Relaxed structures from a DFT study of NO adsorbed on N-terminated ε-TaN(10-11)

They can include metastable forms and reference structures, such as a clean host or a free molecule. Learned potentials proposed many of the starting structures, and made any amorphous part.

A slab (N49OTa48), relaxed in rev-vdW-DF2 with the first 56 atoms held:
98
Lattice="10.7408 0 0 0 10.4199 0 0 0 22.5" pbc="T T F"
N 3.712 1.023 6
N 9.083 3.628 6
N 3.712 6.233 6
N 9.083 8.838 6
Ta 5.541 0 6.553
Ta 0.17 2.605 6.553
Ta 5.541 5.21 6.553
Ta 0.17 7.815 6.553
Ta 2.224 0 6.961
N 7.594 0.559 6.961
Ta 7.594 2.605 6.961
N 2.224 3.164 6.961
Ta 2.224 5.21 6.961
N 7.594 5.769 6.961
Ta 7.594 7.815 6.961
N 2.224 8.374 6.961
Ta 9.648 0 7.369
Ta 4.277 2.605 7.369
Ta 9.648 5.21 7.369
Ta 4.277 7.815 7.369
N 0.735 1.023 7.922
N 6.106 3.628 7.922
N 0.735 6.233 7.922
N 6.106 8.838 7.922
N 5.292 1.023 8.447
N 10.662 3.628 8.447
N 5.292 6.233 8.447
N 10.662 8.838 8.447
Ta 7.12 0 9
Ta 1.75 2.605 9
Ta 7.12 5.21 9
Ta 1.75 7.815 9
Ta 3.803 0 9.408
N 9.174 0.559 9.408
Ta 9.174 2.605 9.408
N 3.803 3.164 9.408
Ta 3.803 5.21 9.408
N 9.174 5.769 9.408
Ta 9.174 7.815 9.408
N 3.803 8.374 9.408
Ta 0.486 0 9.816
Ta 5.857 2.605 9.816
Ta 0.486 5.21 9.816
Ta 5.857 7.815 9.816
N 2.315 1.023 10.369
N 7.685 3.628 10.369
N 2.315 6.233 10.369
N 7.685 8.838 10.369
N 6.872 1.023 10.894
N 1.501 3.628 10.894
N 6.872 6.233 10.894
N 1.501 8.838 10.894
Ta 8.7 0 11.447
Ta 3.33 2.605 11.447
Ta 8.7 5.21 11.447
Ta 3.33 7.815 11.447
Ta 0.013 7.81 11.84
Ta 5.398 10.395 11.849
N 0.012 0.563 11.858
Ta 0.014 2.602 11.855
N 5.375 3.156 11.861
Ta 5.383 5.196 11.864
N 0.013 5.769 11.858
N 5.381 8.356 11.851
Ta 2.069 0.008 12.275
Ta 7.421 2.602 12.274
Ta 2.068 5.217 12.269
Ta 7.437 7.81 12.259
N 3.921 1.011 12.811
N 9.268 3.631 12.8
N 3.884 6.232 12.804
N 9.273 8.842 12.793
N 8.418 1.007 13.335
N 3.048 3.589 13.319
N 8.414 6.214 13.327
N 3.04 8.814 13.316
Ta 10.351 0.038 13.937
Ta 10.355 5.244 13.94
Ta 4.974 7.797 13.915
Ta 4.961 2.564 13.979
Ta 6.879 10.383 14.248
N 1.652 0.613 14.343
N 6.994 3.204 14.339
Ta 6.863 5.226 14.258
N 1.597 5.853 14.286
Ta 1.478 7.839 14.256
N 7.003 8.376 14.309
Ta 1.516 2.625 14.36
Ta 9.103 2.651 14.6
Ta 9.095 7.857 14.592
Ta 3.744 10.378 14.605
Ta 3.662 5.165 14.691
N 5.378 6.185 15.129
N 5.385 0.868 15.167
N 10.703 3.621 15.181
N 10.729 8.808 15.159
N 4.246 3.522 15.696
O 2.769 3.637 15.862

A slab (N49OTa48), relaxed in rev-vdW-DF2 with the first 56 atoms held:
98
Lattice="10.7408 0 0 0 10.4199 0 0 0 22.5" pbc="T T F"
N 3.712 1.023 6
N 9.083 3.628 6
N 3.712 6.233 6
N 9.083 8.838 6
Ta 5.541 0 6.553
Ta 0.17 2.605 6.553
Ta 5.541 5.21 6.553
Ta 0.17 7.815 6.553
Ta 2.224 0 6.961
N 7.594 0.559 6.961
Ta 7.594 2.605 6.961
N 2.224 3.164 6.961
Ta 2.224 5.21 6.961
N 7.594 5.769 6.961
Ta 7.594 7.815 6.961
N 2.224 8.374 6.961
Ta 9.648 0 7.369
Ta 4.277 2.605 7.369
Ta 9.648 5.21 7.369
Ta 4.277 7.815 7.369
N 0.735 1.023 7.922
N 6.106 3.628 7.922
N 0.735 6.233 7.922
N 6.106 8.838 7.922
N 5.292 1.023 8.447
N 10.662 3.628 8.447
N 5.292 6.233 8.447
N 10.662 8.838 8.447
Ta 7.12 0 9
Ta 1.75 2.605 9
Ta 7.12 5.21 9
Ta 1.75 7.815 9
Ta 3.803 0 9.408
N 9.174 0.559 9.408
Ta 9.174 2.605 9.408
N 3.803 3.164 9.408
Ta 3.803 5.21 9.408
N 9.174 5.769 9.408
Ta 9.174 7.815 9.408
N 3.803 8.374 9.408
Ta 0.486 0 9.816
Ta 5.857 2.605 9.816
Ta 0.486 5.21 9.816
Ta 5.857 7.815 9.816
N 2.315 1.023 10.369
N 7.685 3.628 10.369
N 2.315 6.233 10.369
N 7.685 8.838 10.369
N 6.872 1.023 10.894
N 1.501 3.628 10.894
N 6.872 6.233 10.894
N 1.501 8.838 10.894
Ta 8.7 0 11.447
Ta 3.33 2.605 11.447
Ta 8.7 5.21 11.447
Ta 3.33 7.815 11.447
Ta 0.032 2.576 11.842
Ta 5.372 5.202 11.83
N 0.009 0.538 11.86
N 5.383 3.159 11.853
N 0.004 5.762 11.869
Ta 0.018 7.806 11.862
N 5.381 8.368 11.858
Ta 5.393 10.41 11.853
Ta 7.444 2.598 12.272
Ta 2.059 5.209 12.268
Ta 7.431 7.824 12.263
Ta 2.068 10.412 12.26
N 3.903 1.022 12.793
N 9.309 3.618 12.815
N 3.903 6.232 12.792
N 9.262 8.839 12.809
N 3.051 3.614 13.332
N 8.395 6.239 13.326
N 3.058 8.824 13.317
N 8.44 1.025 13.381
Ta 4.968 2.639 13.926
Ta 10.356 5.195 13.945
Ta 4.977 7.835 13.935
Ta 10.338 10.403 13.944
Ta 1.539 2.541 14.233
Ta 6.869 0.015 14.271
N 1.631 0.521 14.326
N 6.968 3.188 14.297
Ta 6.848 5.207 14.305
N 1.626 5.822 14.318
Ta 1.522 7.831 14.255
N 7.005 8.414 14.326
Ta 3.732 0.028 14.593
Ta 3.721 5.26 14.604
Ta 9.036 7.81 14.621
Ta 9.089 2.735 14.662
N 0.14 3.542 15.111
N 5.372 0.991 15.152
N 5.353 6.197 15.176
N 10.736 8.733 15.151
N 8.607 4.79 15.427
O 9.483 5.957 15.719

A slab (N49OTa48), relaxed in rev-vdW-DF2 with the first 56 atoms held:
98
Lattice="10.7408 0 0 0 10.4199 0 0 0 22.5" pbc="T T F"
N 3.712 1.023 6
N 9.083 3.628 6
N 3.712 6.233 6
N 9.083 8.838 6
Ta 5.541 0 6.553
Ta 0.17 2.605 6.553
Ta 5.541 5.21 6.553
Ta 0.17 7.815 6.553
Ta 2.224 0 6.961
N 7.594 0.559 6.961
Ta 7.594 2.605 6.961
N 2.224 3.164 6.961
Ta 2.224 5.21 6.961
N 7.594 5.769 6.961
Ta 7.594 7.815 6.961
N 2.224 8.374 6.961
Ta 9.648 0 7.369
Ta 4.277 2.605 7.369
Ta 9.648 5.21 7.369
Ta 4.277 7.815 7.369
N 0.735 1.023 7.922
N 6.106 3.628 7.922
N 0.735 6.233 7.922
N 6.106 8.838 7.922
N 5.292 1.023 8.447
N 10.662 3.628 8.447
N 5.292 6.233 8.447
N 10.662 8.838 8.447
Ta 7.12 0 9
Ta 1.75 2.605 9
Ta 7.12 5.21 9
Ta 1.75 7.815 9
Ta 3.803 0 9.408
N 9.174 0.559 9.408
Ta 9.174 2.605 9.408
N 3.803 3.164 9.408
Ta 3.803 5.21 9.408
N 9.174 5.769 9.408
Ta 9.174 7.815 9.408
N 3.803 8.374 9.408
Ta 0.486 0 9.816
Ta 5.857 2.605 9.816
Ta 0.486 5.21 9.816
Ta 5.857 7.815 9.816
N 2.315 1.023 10.369
N 7.685 3.628 10.369
N 2.315 6.233 10.369
N 7.685 8.838 10.369
N 6.872 1.023 10.894
N 1.501 3.628 10.894
N 6.872 6.233 10.894
N 1.501 8.838 10.894
Ta 8.7 0 11.447
Ta 3.33 2.605 11.447
Ta 8.7 5.21 11.447
Ta 3.33 7.815 11.447
Ta 0.029 2.577 11.848
Ta 5.384 10.415 11.841
N 0.01 0.536 11.858
N 5.384 3.171 11.862
Ta 5.382 5.208 11.853
N 0.009 5.762 11.856
Ta 0.01 7.804 11.861
N 5.384 8.375 11.855
Ta 7.44 2.617 12.277
Ta 2.058 5.205 12.273
Ta 7.439 7.82 12.269
Ta 2.064 10.415 12.261
N 3.903 1.027 12.794
N 9.295 3.613 12.801
N 3.9 6.237 12.801
N 9.245 8.837 12.807
N 8.415 1.002 13.319
N 3.05 3.607 13.34
N 8.435 6.188 13.321
N 3.039 8.821 13.329
Ta 4.986 2.647 13.942
Ta 10.35 5.162 13.928
Ta 4.979 7.844 13.938
Ta 10.336 10.387 13.929
Ta 6.853 0.023 14.254
N 1.626 0.559 14.313
Ta 1.508 2.568 14.251
N 1.621 5.805 14.338
Ta 1.483 7.827 14.258
N 6.955 8.454 14.273
N 7.039 3.228 14.359
Ta 6.917 5.26 14.41
Ta 3.723 0.046 14.593
Ta 9.11 2.574 14.604
Ta 3.735 5.26 14.606
Ta 8.99 7.744 14.695
N 10.732 8.753 15.142
N 5.362 0.989 15.159
N 0.014 3.496 15.158
N 5.324 6.241 15.192
O 9.601 6.062 15.707
N 8.125 6.289 15.881

A slab (N49OTa48), relaxed in rev-vdW-DF2 with the first 56 atoms held:
98
Lattice="10.7408 0 0 0 10.4199 0 0 0 22.5" pbc="T T F"
N 3.712 1.023 6
N 9.083 3.628 6
N 3.712 6.233 6
N 9.083 8.838 6
Ta 5.541 0 6.553
Ta 0.17 2.605 6.553
Ta 5.541 5.21 6.553
Ta 0.17 7.815 6.553
Ta 2.224 0 6.961
N 7.594 0.559 6.961
Ta 7.594 2.605 6.961
N 2.224 3.164 6.961
Ta 2.224 5.21 6.961
N 7.594 5.769 6.961
Ta 7.594 7.815 6.961
N 2.224 8.374 6.961
Ta 9.648 0 7.369
Ta 4.277 2.605 7.369
Ta 9.648 5.21 7.369
Ta 4.277 7.815 7.369
N 0.735 1.023 7.922
N 6.106 3.628 7.922
N 0.735 6.233 7.922
N 6.106 8.838 7.922
N 5.292 1.023 8.447
N 10.662 3.628 8.447
N 5.292 6.233 8.447
N 10.662 8.838 8.447
Ta 7.12 0 9
Ta 1.75 2.605 9
Ta 7.12 5.21 9
Ta 1.75 7.815 9
Ta 3.803 0 9.408
N 9.174 0.559 9.408
Ta 9.174 2.605 9.408
N 3.803 3.164 9.408
Ta 3.803 5.21 9.408
N 9.174 5.769 9.408
Ta 9.174 7.815 9.408
N 3.803 8.374 9.408
Ta 0.486 0 9.816
Ta 5.857 2.605 9.816
Ta 0.486 5.21 9.816
Ta 5.857 7.815 9.816
N 2.315 1.023 10.369
N 7.685 3.628 10.369
N 2.315 6.233 10.369
N 7.685 8.838 10.369
N 6.872 1.023 10.894
N 1.501 3.628 10.894
N 6.872 6.233 10.894
N 1.501 8.838 10.894
Ta 8.7 0 11.447
Ta 3.33 2.605 11.447
Ta 8.7 5.21 11.447
Ta 3.33 7.815 11.447
Ta 0.027 2.583 11.848
Ta 5.378 5.201 11.839
Ta 5.391 10.413 11.849
N 0.012 0.543 11.855
N 5.381 3.159 11.853
N 10.739 5.758 11.883
Ta 0.017 7.802 11.864
N 5.382 8.371 11.859
Ta 7.442 2.604 12.272
Ta 2.051 5.207 12.272
Ta 7.438 7.831 12.265
Ta 2.071 10.412 12.256
N 3.904 1.024 12.792
N 9.298 3.626 12.831
N 3.901 6.232 12.794
N 9.262 8.848 12.787
N 8.427 1.01 13.343
N 3.052 3.612 13.335
N 8.385 6.243 13.323
N 3.057 8.822 13.322
Ta 4.977 2.643 13.929
Ta 4.986 7.84 13.937
Ta 10.346 10.414 13.925
Ta 10.348 5.201 14.005
Ta 1.532 2.549 14.237
Ta 6.846 0.023 14.27
N 1.637 0.539 14.314
N 7.003 3.187 14.322
Ta 6.842 5.202 14.299
N 1.625 5.807 14.322
Ta 1.515 7.828 14.253
N 7.006 8.437 14.326
Ta 3.729 0.03 14.591
Ta 9.126 2.593 14.617
Ta 3.724 5.255 14.598
Ta 9.037 7.805 14.651
N 0.081 3.494 15.137
N 0.005 8.76 15.128
N 5.36 1 15.16
N 5.362 6.196 15.168
O 8.619 4.963 15.485
N 9.546 6.112 15.714
